Relaxed structures from a DFT study of interstitial O near the interface of amorphous Al2O3 on amorphous InGa3Zn2O8

They can include metastable forms and reference structures, such as a clean host or a free molecule. Learned potentials proposed many of the starting structures, and made any amorphous part.

A periodic cell (Al52Ga30In10O159Zn20, charge +1, net moment 1 μB), relaxed in r2SCAN:
271
Lattice="11 0 0 0 11 0 0 0 25.3497" pbc="T T T"
Ga 8.369 3.906 0.255
O 7.828 9.336 0.27
O 0.281 9.908 0.283
Zn 7.21 0.24 0.442
In 2.508 3.846 0.398
Zn 3.657 0.627 0.63
O 5.572 7.078 0.718
Ga 5.508 5.181 1.037
Ga 9.578 9.12 0.975
O 8.899 5.501 1.119
Ga 3.347 7.27 1.061
O 3.64 5.404 1.177
O 1.473 7.73 1.227
O 5.79 3.206 1.253
In 10.953 6.178 1.256
O 3.045 2.252 1.64
O 9.004 2.851 1.63
Zn 10.937 2.862 1.732
O 3.32 10.06 1.684
O 0.376 0.986 1.777
Zn 1.453 9.743 1.907
O 6.231 0.337 2.126
O 9.009 10.523 2.168
O 0.772 4.473 2.326
O 9.854 7.778 2.344
Ga 6.04 2.064 2.641
Zn 8.296 6.395 2.793
O 3.911 7.777 2.793
O 5.982 5.491 2.851
O 7.214 7.995 2.986
Ga 10.291 0.364 3.178
Zn 8.696 3.646 3.317
Ga 2.832 1.997 3.425
Ga 5.608 7.276 3.367
Ga 3.864 9.84 3.424
In 7.303 10.013 3.406
O 0.4 9.822 3.606
O 7.289 2.408 3.941
O 4.652 2.515 3.878
O 0.954 6.712 3.894
Zn 4.763 4.548 3.958
Ga 10.719 8.071 3.965
O 2.861 0.319 4.074
Ga 1.272 4.805 4.078
O 10.01 1.849 4.293
O 8.703 5.231 4.314
Zn 2.781 7.138 4.385
O 5.441 9.75 4.358
O 1.774 2.947 4.544
O 3.107 5.216 4.711
O 8.645 10.661 4.923
O 2.985 8.92 5.043
Zn 1.629 10.346 5.134
Ga 8.307 1.494 5.23
O 5.197 7.226 5.189
Ga 5.472 2.419 5.591
O 5.898 4.229 5.65
O 10.027 7.989 5.635
O 0.519 4.681 5.82
Zn 10.693 2.9 5.875
Ga 4.66 8.87 5.976
O 6.653 1.134 6.14
In 7.801 4.981 6.229
Zn 4.796 5.859 6.422
O 8.751 2.857 6.5
In 2.435 3.857 6.536
Zn 10.75 6.318 6.588
O 4.021 2.416 6.744
In 9.101 9.55 6.684
O 0.564 10.297 6.682
O 4.548 10.457 6.994
O 7.067 9.141 7.195
O 0.952 2.451 7.437
O 1.343 7.057 7.449
Ga 6.327 10.804 7.434
O 9.196 5.729 7.489
O 6.316 6.001 7.652
Zn 1.508 0.584 7.761
O 3.636 5.087 7.751
O 4.22 8.05 7.786
Ga 0.855 8.747 7.761
O 8.806 0.236 8.071
Ga 4.432 1.917 8.46
In 8.028 2.222 8.476
O 10.114 8.866 8.472
O 6.117 1.182 8.718
Zn 2.89 6.715 8.687
Ga 3.857 9.787 8.668
In 6.181 7.816 8.778
O 3.139 0.734 8.904
Ga 5.452 4.827 8.946
O 2.025 9.527 8.901
O 7.13 4 9.104
Ga 0.367 2.74 9.208
Zn 8.78 5.134 9.259
O 9.645 3.218 9.519
O 5.501 9.717 9.609
O 0.241 0.872 9.697
O 4.504 3.298 9.666
O 1.621 3.965 9.794
Ga 9.584 10.921 9.764
Ga 9.516 7.91 9.919
O 4.866 6.302 9.956
O 7.793 7.315 9.976
Zn 1.893 0.046 10.366
O 10.087 6.236 10.357
Zn 6.295 0.244 10.574
O 8.209 0.993 10.558
O 2.135 6.95 10.61
Ga 3.08 3.36 10.812
O 9.809 9.479 10.986
In 0.78 5.423 11.152
O 3 9.829 11.32
O 2.442 1.777 11.519
In 9.132 2.588 11.642
Zn 7.847 6.315 11.73
Ga 4.433 6.381 11.749
Ga 2.203 8.314 11.887
O 5.309 1.052 12.044
O -0.001 3.53 11.972
O 3.511 4.694 12.033
O 8.24 4.471 12.141
O 6.082 6.91 12.398
Zn 3.664 0.203 12.512
O 10.288 1.103 12.826
Ga 1.066 1.594 12.792
Ga 9.861 9.117 12.838
O 3.498 7.487 12.964
O 8.513 7.844 12.96
O 0.644 8.348 12.994
O 0.629 5.659 13.277
Ga 6.179 1.895 13.385
O 1.956 0.101 13.489
Ga 6.749 8.258 13.51
O 8.024 2.133 13.616
O 5.989 3.708 13.645
Al 0.064 4.068 13.683
O 6.587 10.055 13.747
Al 7.831 4.103 13.82
Zn 4.106 4.152 13.752
O 1.292 2.868 14.075
Al 0.718 7.073 14.269
O 9.725 10.041 14.426
Ga 9.453 0.958 14.577
O 9.557 4.034 14.595
O 7.519 5.624 14.775
Al 3.756 7.52 14.79
O 4.222 5.725 15.003
O 5.529 1.384 15.097
O 5.778 7.638 15.065
O 3.37 9.322 15.069
Al 2.011 10.502 15.117
O 2.111 6.813 15.265
O 10.355 7.306 15.329
Al 6.498 10.869 15.279
O 3.32 3.444 15.492
Al 5.898 5.807 15.595
Al 8.791 6.521 15.717
Al 1.488 2.525 15.841
O 8.086 0.387 15.905
O 10.564 1.909 15.908
Al 2.586 5.147 15.869
Al 9.974 9.021 15.934
O 2.335 0.97 16.036
O 0.704 9.688 16.04
O 0.892 4.297 16.121
O 8.288 8.243 16.078
Al 4.828 2.717 16.152
Al 9.875 3.583 16.385
O 5.864 4.145 16.455
O 5.763 9.845 16.485
Al 6.599 8.243 16.699
Al 4.096 9.405 16.695
O 9.041 5.202 16.918
O 8.159 2.886 16.96
O 4.129 7.699 17.015
O 6.733 6.401 17.151
Al 7.376 4.436 17.346
Al 8.055 1.222 17.471
O 2.729 5.333 17.614
O 4.415 1.977 17.661
O 2.978 10.229 17.668
O 1.634 2.546 17.802
Al 1.21 9.661 17.768
Al 2.785 1.059 17.914
Al 2.954 7.01 18.123
O 10.275 9.146 18.113
O 10.392 3.49 18.209
Al 1.248 4.374 18.188
O 1.506 8.002 18.236
O 6.628 0.628 18.343
O 6.896 8.573 18.429
O 9.425 0.818 18.521
Al 0.004 1.821 18.544
O 0.214 5.791 18.503
O 0.976 0.223 18.609
Al 9.573 5.119 18.9
Al 7.346 6.877 18.881
Al 10.849 7.476 18.927
O 9.085 6.924 19.041
O 7.593 4.847 19.063
Al 5.243 1.589 19.219
Al 6.473 10.091 19.353
Al 9.511 10.232 19.369
O 3.521 0.971 19.664
O 3.553 6.821 19.769
O 4.852 9.383 19.758
O 1.911 4.288 20.018
O 6.157 2.931 20.077
O 6.075 6.506 20.092
O 0.52 1.908 20.267
O 8.012 9.987 20.259
Al 1.018 0.16 20.489
Al 6.277 4.727 20.488
O 9.903 4.824 20.625
Al 4.915 7.803 20.602
O 2.171 9.761 20.601
O 5.856 0.497 20.664
O 0.281 7.526 20.664
Al 3.818 10.513 20.675
Al 3.014 5.474 20.761
O 10.482 10.326 20.809
Al 1.341 3.09 21.204
O 4.467 4.561 21.289
Al 6.897 1.859 21.366
Al 0.147 5.878 21.515
Al 1.796 8.184 21.539
O 6.46 8.365 21.641
O 8.484 2.564 21.883
O 1.918 6.271 21.91
O 3.703 8.224 21.911
O 7.28 4.916 22.016
Al 7.686 9.675 22.003
Al 9.023 4.337 22.106
O 1.056 0.414 22.279
O 2.708 2.521 22.25
O 3.929 0.058 22.431
O 0.441 4.018 22.38
O 7.454 0.443 22.601
Al 4.219 3.38 22.598
Al 10.687 10.211 22.638
O 5.681 2.309 22.719
O 9.857 6.042 22.774
O 9.161 9.092 22.803
Al 2.499 0.888 23.041
Al 5.52 0.461 23.135
O 0.89 8.836 23.053
Al 6.631 5.727 23.448
O 5.017 6.236 23.358
O 6.173 9.762 23.393
Al 8.703 1.661 23.456
Al 4.173 7.705 23.491
Al 9.307 7.479 23.577
O 10.07 0.574 23.914
O 9.34 3.689 23.953
Al 0.105 3.985 24.078
O 7.643 7.054 24.07
O 5.416 8.886 24.247
O 4.152 3.465 24.368
O 2.165 0.578 24.703
O 2.909 7.911 24.663
O 7.58 1.988 24.832
Al 5.801 2.699 24.828
O 6.673 4.526 24.812
Al 1.094 8.384 24.807
O 5.261 0.91 24.859
O 0.971 5.196 24.994
O 10.318 7.712 25.013
O 0.617 2.63 25.101
Al 6.722 8.051 25.213
Al 0.456 0.77 25.258

A periodic cell (Al52Ga30In10O159Zn20, charge +2), relaxed in r2SCAN:
271
Lattice="11 0 0 0 11 0 0 0 25.3497" pbc="T T T"
Ga 8.378 3.896 0.245
O 7.835 9.319 0.297
O 0.29 9.901 0.294
Zn 7.211 0.225 0.43
In 2.522 3.839 0.382
Zn 3.658 0.619 0.632
O 5.591 7.059 0.749
Ga 5.518 5.165 1.044
Ga 9.59 9.111 0.982
O 8.899 5.492 1.112
Ga 3.346 7.254 1.071
O 3.647 5.391 1.19
In 10.952 6.169 1.242
O 1.477 7.718 1.236
O 5.799 3.195 1.252
O 3.05 2.251 1.636
O 9.024 2.837 1.612
Zn 10.959 2.865 1.721
O 3.33 10.062 1.704
O 0.395 0.988 1.78
Zn 1.465 9.728 1.913
O 6.242 0.323 2.118
O 9.032 10.512 2.179
O 0.762 4.484 2.344
O 9.869 7.763 2.352
Ga 6.053 2.049 2.638
Zn 8.312 6.379 2.792
O 3.922 7.77 2.802
O 5.988 5.469 2.863
O 7.232 7.978 2.999
Ga 10.314 0.362 3.178
Zn 8.717 3.616 3.304
Ga 2.833 1.995 3.419
Ga 5.622 7.258 3.351
Ga 3.879 9.852 3.441
In 7.322 10.001 3.395
O 0.417 9.814 3.617
O 7.301 2.39 3.939
O 4.659 2.495 3.875
Zn 4.76 4.517 3.946
O 0.979 6.716 3.929
Ga 10.731 8.066 3.968
O 2.864 0.327 4.092
Ga 1.275 4.821 4.092
O 10.02 1.836 4.303
O 8.723 5.203 4.302
Zn 2.798 7.157 4.393
O 5.462 9.763 4.364
O 1.8 2.979 4.539
O 3.148 5.237 4.777
O 8.641 10.646 4.934
O 3.025 8.929 5.061
Zn 1.644 10.334 5.146
Ga 8.307 1.478 5.235
O 5.245 7.236 5.196
Ga 5.462 2.394 5.596
O 5.883 4.208 5.649
O 10.042 7.976 5.642
O 0.52 4.682 5.838
Zn 10.692 2.896 5.874
Ga 4.715 8.889 5.987
O 6.662 1.139 6.169
In 7.793 4.938 6.188
Zn 4.764 5.858 6.372
O 8.754 2.854 6.5
In 2.432 3.847 6.551
Zn 10.745 6.313 6.6
In 9.081 9.52 6.679
O 0.574 10.292 6.691
O 4.01 2.41 6.75
O 4.579 10.467 7.016
O 7.046 9.112 7.187
O 0.943 2.458 7.439
O 9.156 5.74 7.463
O 1.334 7.048 7.473
Ga 6.364 10.802 7.478
O 6.286 5.996 7.602
O 3.661 5.098 7.748
Zn 1.494 0.594 7.76
O 4.233 8.048 7.784
Ga 0.85 8.748 7.773
O 8.737 0.211 8.068
Ga 4.422 1.896 8.462
In 8.017 2.23 8.473
O 10.104 8.875 8.473
O 6.113 1.196 8.743
Zn 2.903 6.747 8.692
Ga 3.861 9.786 8.672
In 6.183 7.806 8.792
O 3.123 0.717 8.899
Ga 5.398 4.819 8.921
O 2.034 9.485 8.927
O 7.111 4.045 9.028
Ga 0.35 2.748 9.214
Zn 8.783 5.167 9.265
O 9.624 3.237 9.508
O 5.521 9.718 9.608
O 0.22 0.867 9.67
O 4.487 3.288 9.659
O 1.624 3.961 9.78
Ga 9.561 10.916 9.753
O 4.875 6.302 9.934
O 7.821 7.225 9.935
Ga 9.524 7.905 9.927
O 10.173 6.246 10.281
Zn 1.877 0.041 10.362
Zn 6.29 0.254 10.594
O 8.205 1.01 10.55
O 2.243 6.935 10.658
Ga 3.07 3.343 10.817
O 9.772 9.478 10.982
In 0.82 5.429 11.155
O 3.005 9.842 11.321
O 2.418 1.764 11.51
In 9.13 2.593 11.647
Zn 7.767 6.317 11.743
Ga 4.344 6.411 11.716
Ga 2.2 8.346 11.915
O 5.293 1.075 12.042
O 10.989 3.546 11.956
O 3.486 4.692 12.024
O 8.222 4.486 12.123
O 6.015 6.957 12.355
Zn 3.662 0.209 12.524
O 10.28 1.111 12.823
Ga 1.061 1.583 12.804
Ga 9.83 9.112 12.838
O 8.468 7.851 12.938
O 3.47 7.503 12.998
O 0.62 8.345 12.976
O 0.646 5.661 13.271
Ga 6.168 1.911 13.386
O 1.95 0.092 13.494
Ga 6.703 8.277 13.495
O 8.017 2.149 13.605
O 5.983 3.726 13.635
Al 0.061 4.074 13.671
Zn 4.103 4.178 13.748
O 6.563 10.074 13.737
Al 7.826 4.113 13.813
O 1.286 2.874 14.067
Al 0.72 7.077 14.263
O 9.715 10.044 14.418
Ga 9.446 0.965 14.577
O 9.554 4.049 14.583
O 7.511 5.634 14.765
Al 3.746 7.531 14.819
O 4.213 5.736 15.01
O 5.521 1.397 15.094
O 5.777 7.645 15.063
O 3.371 9.337 15.08
Al 2.01 10.508 15.128
O 2.097 6.824 15.281
O 10.345 7.311 15.305
Al 6.488 10.88 15.276
O 3.31 3.455 15.489
Al 5.893 5.814 15.594
Al 8.786 6.526 15.706
Al 1.484 2.536 15.836
O 8.078 0.398 15.895
O 10.559 1.919 15.897
Al 2.579 5.157 15.874
Al 9.971 9.023 15.923
O 2.329 0.981 16.035
O 0.697 9.69 16.041
Al 4.818 2.728 16.15
O 0.885 4.304 16.125
O 8.291 8.247 16.083
Al 9.874 3.593 16.379
O 5.861 4.152 16.45
O 5.767 9.851 16.486
Al 6.603 8.249 16.697
Al 4.098 9.419 16.705
O 9.042 5.212 16.914
O 8.159 2.894 16.952
O 4.123 7.706 17.003
O 6.731 6.405 17.151
Al 7.374 4.442 17.34
Al 8.051 1.23 17.465
O 2.727 5.342 17.62
O 4.408 1.983 17.657
O 2.969 10.239 17.667
O 1.629 2.552 17.803
Al 1.206 9.663 17.771
Al 2.778 1.068 17.913
Al 2.963 7.018 18.131
O 10.278 9.141 18.117
O 10.388 3.496 18.209
Al 1.252 4.374 18.191
O 1.509 8.004 18.25
O 6.625 0.633 18.339
O 6.898 8.572 18.432
O 9.425 0.826 18.51
Al 0 1.828 18.545
O 0.214 5.792 18.522
O 0.967 0.226 18.61
Al 9.568 5.111 18.901
Al 7.344 6.879 18.883
Al 10.849 7.483 18.927
O 7.593 4.846 19.06
O 9.088 6.921 19.052
Al 5.239 1.592 19.211
Al 6.467 10.092 19.356
Al 9.518 10.242 19.359
O 3.513 0.982 19.663
O 4.834 9.388 19.727
O 3.579 6.829 19.772
O 1.922 4.291 20.019
O 6.154 2.929 20.077
O 6.074 6.5 20.094
O 8.019 10.006 20.245
O 0.517 1.913 20.269
Al 1.017 0.164 20.488
Al 6.279 4.72 20.487
O 9.896 4.819 20.63
Al 4.952 7.834 20.623
O 2.171 9.767 20.601
O 5.845 0.494 20.655
O 0.278 7.521 20.67
Al 3.821 10.52 20.661
Al 3.031 5.48 20.754
O 10.485 10.318 20.804
Al 1.355 3.087 21.201
O 4.474 4.565 21.304
Al 6.891 1.847 21.359
Al 0.148 5.862 21.525
Al 1.803 8.198 21.541
O 6.433 8.426 21.621
O 8.478 2.546 21.883
O 1.921 6.285 21.89
O 3.699 8.23 21.915
O 7.279 4.91 22.016
Al 7.678 9.65 21.98
Al 9.014 4.323 22.11
O 1.051 0.412 22.28
O 2.713 2.508 22.252
O 3.934 0.042 22.429
O 0.461 4.03 22.374
O 7.436 0.417 22.601
Al 4.223 3.367 22.592
Al 10.682 10.205 22.635
O 5.683 2.3 22.718
O 9.859 6.035 22.779
O 9.158 9.086 22.795
Al 2.501 0.872 23.039
Al 5.519 0.456 23.133
O 0.892 8.834 23.056
Al 8.698 1.636 23.45
Al 6.638 5.726 23.448
O 5.031 6.264 23.374
Al 4.172 7.725 23.495
O 6.179 9.766 23.486
Al 9.31 7.478 23.574
O 10.068 0.559 23.917
O 9.347 3.679 23.945
Al 0.112 3.977 24.07
O 7.649 7.048 24.074
O 5.415 8.89 24.297
O 4.162 3.473 24.362
O 2.171 0.564 24.704
O 2.913 7.908 24.674
O 7.58 1.973 24.826
Al 5.808 2.696 24.823
O 6.679 4.516 24.807
Al 1.098 8.383 24.81
O 5.25 0.914 24.857
O 0.98 5.185 24.991
O 10.323 7.708 25.013
O 0.627 2.622 25.093
Al 6.737 8.029 25.235
Al 0.461 0.761 25.258

A periodic cell (Al52Ga30In10O159Zn20, charge +2), relaxed in r2SCAN:
271
Lattice="11 0 0 0 11 0 0 0 25.3497" pbc="T T T"
Ga 8.379 3.896 0.25
O 7.863 9.303 0.264
O 0.274 9.89 0.286
In 2.523 3.83 0.382
Zn 7.522 0.285 0.617
Zn 3.655 0.603 0.63
O 5.615 7.046 0.761
Ga 9.595 9.079 0.968
Ga 5.512 5.159 1.051
O 8.898 5.482 1.13
Ga 3.308 7.244 1.093
O 3.64 5.389 1.193
O 1.452 7.719 1.248
O 5.778 3.19 1.258
In 10.948 6.156 1.255
O 3.032 2.238 1.638
O 9.013 2.817 1.609
Zn 10.955 2.85 1.723
O 3.308 10.047 1.694
O 0.37 0.967 1.776
Zn 1.438 9.759 1.915
O 6.256 0.328 2.113
O 8.98 10.555 2.116
O 0.751 4.468 2.348
O 9.846 7.767 2.35
Ga 6.026 2.046 2.645
Zn 8.293 6.379 2.802
O 3.902 7.764 2.806
O 5.976 5.464 2.874
O 7.215 7.982 3.017
Ga 10.267 0.363 3.177
Zn 8.715 3.615 3.303
Ga 2.812 1.991 3.423
Ga 5.603 7.252 3.356
Ga 3.841 9.834 3.436
In 7.28 9.998 3.426
O 0.366 9.819 3.604
O 7.283 2.405 3.934
O 4.638 2.489 3.882
O 0.956 6.706 3.917
Zn 4.744 4.516 3.957
Ga 10.713 8.059 3.969
O 2.825 0.313 4.071
Ga 1.26 4.806 4.096
O 9.999 1.858 4.283
O 8.715 5.203 4.304
Zn 2.777 7.14 4.409
O 5.42 9.764 4.367
O 1.773 2.957 4.55
O 3.117 5.219 4.758
O 8.66 10.659 4.895
O 2.976 8.924 5.056
Zn 1.601 10.341 5.137
Ga 8.293 1.491 5.225
O 5.195 7.235 5.193
Ga 5.455 2.395 5.599
O 10.02 7.977 5.639
O 5.878 4.208 5.654
O 0.51 4.677 5.843
Zn 10.691 2.885 5.876
Ga 4.661 8.884 5.987
O 6.648 1.116 6.135
In 7.79 4.943 6.197
Zn 4.77 5.854 6.388
O 8.744 2.851 6.497
In 2.424 3.846 6.557
Zn 10.737 6.314 6.596
In 9.096 9.548 6.677
O 0.537 10.294 6.681
O 4.007 2.412 6.753
O 4.552 10.466 7.008
O 7.06 9.133 7.181
O 0.943 2.444 7.439
O 1.335 7.052 7.449
O 9.16 5.733 7.469
Ga 6.335 10.8 7.46
O 6.291 6.006 7.614
Zn 1.491 0.571 7.775
O 3.651 5.097 7.752
O 4.217 8.056 7.793
Ga 0.841 8.744 7.761
O 8.777 0.228 8.066
Ga 4.426 1.913 8.468
In 8.025 2.229 8.478
O 10.101 8.863 8.469
O 6.119 1.2 8.721
Zn 2.891 6.737 8.691
Ga 3.852 9.798 8.679
In 6.182 7.82 8.779
O 3.134 0.733 8.913
Ga 5.413 4.831 8.931
O 2.013 9.537 8.888
O 7.116 4.037 9.04
Ga 0.357 2.748 9.212
Zn 8.775 5.159 9.265
O 9.632 3.237 9.511
O 5.521 9.732 9.592
O 0.228 0.876 9.688
O 4.498 3.301 9.666
O 1.623 3.968 9.779
Ga 9.572 10.924 9.759
O 4.871 6.313 9.945
O 7.803 7.266 9.946
Ga 9.514 7.913 9.926
O 10.121 6.243 10.317
Zn 1.883 0.06 10.374
O 8.207 1.012 10.549
Zn 6.298 0.258 10.581
O 2.164 6.957 10.612
Ga 3.074 3.361 10.815
O 9.787 9.485 10.981
In 0.797 5.432 11.148
O 3.009 9.836 11.299
O 2.432 1.78 11.515
In 9.135 2.594 11.647
Zn 7.82 6.322 11.739
Ga 4.411 6.397 11.738
Ga 2.204 8.333 11.887
O 5.304 1.068 12.038
O 10.997 3.544 11.96
O 3.502 4.705 12.024
O 8.233 4.483 12.129
O 6.063 6.937 12.381
Zn 3.67 0.204 12.509
O 10.288 1.111 12.823
Ga 1.067 1.594 12.8
Ga 9.854 9.123 12.838
O 8.501 7.854 12.946
O 3.49 7.502 12.966
O 0.639 8.355 12.979
O 0.639 5.667 13.267
Ga 6.176 1.91 13.38
O 1.959 0.097 13.481
Ga 6.738 8.275 13.504
O 8.024 2.15 13.607
O 5.987 3.724 13.635
Al 0.064 4.08 13.673
Zn 4.105 4.171 13.747
O 6.584 10.072 13.737
Al 7.83 4.114 13.815
O 1.29 2.88 14.069
Al 0.724 7.083 14.26
O 9.728 10.047 14.424
Ga 9.455 0.967 14.576
O 9.559 4.053 14.589
O 7.519 5.635 14.772
Al 3.756 7.533 14.792
O 4.222 5.739 15
O 5.529 1.397 15.089
O 5.782 7.649 15.06
O 3.379 9.335 15.066
Al 2.017 10.509 15.114
O 2.111 6.827 15.265
O 10.357 7.312 15.314
Al 6.498 10.883 15.273
O 3.318 3.458 15.486
Al 5.898 5.82 15.593
Al 8.797 6.528 15.708
Al 1.49 2.539 15.835
O 8.087 0.404 15.893
O 10.564 1.923 15.901
Al 2.588 5.162 15.87
Al 9.982 9.024 15.93
O 2.334 0.981 16.027
O 0.713 9.688 16.035
Al 4.828 2.731 16.141
O 0.896 4.31 16.125
O 8.295 8.247 16.079
Al 9.877 3.596 16.381
O 5.864 4.157 16.449
O 5.772 9.855 16.481
Al 6.605 8.252 16.695
Al 4.104 9.418 16.691
O 9.044 5.217 16.921
O 8.161 2.904 16.958
O 4.136 7.711 17.01
O 6.728 6.411 17.156
Al 7.373 4.453 17.343
Al 8.059 1.238 17.46
O 4.415 1.99 17.649
O 2.736 5.347 17.617
O 2.984 10.242 17.662
O 1.637 2.553 17.799
Al 1.222 9.664 17.762
Al 2.789 1.071 17.902
Al 2.975 7.022 18.132
O 10.285 9.143 18.101
O 10.396 3.5 18.206
Al 1.257 4.38 18.185
O 6.631 0.643 18.327
O 1.522 8.009 18.252
O 6.9 8.583 18.428
O 9.432 0.83 18.505
Al 0.009 1.83 18.538
O 0.223 5.797 18.516
O 0.973 0.223 18.607
Al 9.578 5.123 18.896
Al 7.353 6.892 18.886
Al 10.859 7.484 18.928
O 9.094 6.93 19.05
O 7.58 4.868 19.065
Al 5.246 1.605 19.202
Al 6.472 10.107 19.341
Al 9.533 10.245 19.344
O 3.521 0.988 19.654
O 4.85 9.39 19.748
O 3.591 6.827 19.775
O 1.927 4.29 20.019
O 6.155 2.943 20.075
O 6.11 6.545 20.144
O 8.028 10.002 20.227
O 0.526 1.911 20.263
Al 1.022 0.164 20.484
Al 6.288 4.737 20.495
O 5.86 0.505 20.638
O 9.9 4.814 20.622
Al 4.939 7.84 20.637
O 2.178 9.766 20.601
O 0.284 7.524 20.67
Al 3.821 10.53 20.654
Al 3.031 5.479 20.757
O 10.487 10.323 20.801
Al 1.357 3.086 21.201
O 4.483 4.577 21.308
Al 6.884 1.857 21.355
Al 0.151 5.865 21.514
Al 1.801 8.19 21.539
O 6.429 8.479 21.69
O 8.479 2.529 21.886
O 1.924 6.272 21.901
O 3.695 8.216 21.931
O 7.29 4.897 22.023
Al 7.732 9.676 21.957
Al 9.03 4.311 22.105
O 1.057 0.415 22.277
O 2.718 2.513 22.255
O 3.937 0.048 22.413
O 0.445 4.011 22.373
O 7.419 0.396 22.616
Al 4.23 3.371 22.595
Al 10.7 10.202 22.632
O 5.691 2.301 22.715
O 9.864 6.025 22.774
O 9.178 9.079 22.789
Al 2.508 0.873 23.041
Al 5.514 0.454 23.142
O 0.901 8.833 23.059
O 5.045 6.253 23.384
Al 8.688 1.627 23.454
Al 6.651 5.703 23.46
Al 4.141 7.682 23.508
O 6.112 9.697 23.452
Al 9.313 7.467 23.567
O 10.062 0.551 23.917
O 9.341 3.669 23.95
Al 0.109 3.967 24.073
O 7.654 7.037 24.07
O 5.399 8.86 24.305
O 4.167 3.488 24.363
O 2.159 0.549 24.7
O 2.894 7.879 24.688
O 5.188 0.927 24.828
O 7.581 1.94 24.846
Al 5.796 2.668 24.838
O 6.686 4.497 24.816
Al 1.089 8.37 24.812
O 0.976 5.173 24.999
O 10.328 7.684 25.006
O 0.621 2.611 25.096
Al 6.752 8.018 25.241
Al 0.455 0.754 25.252
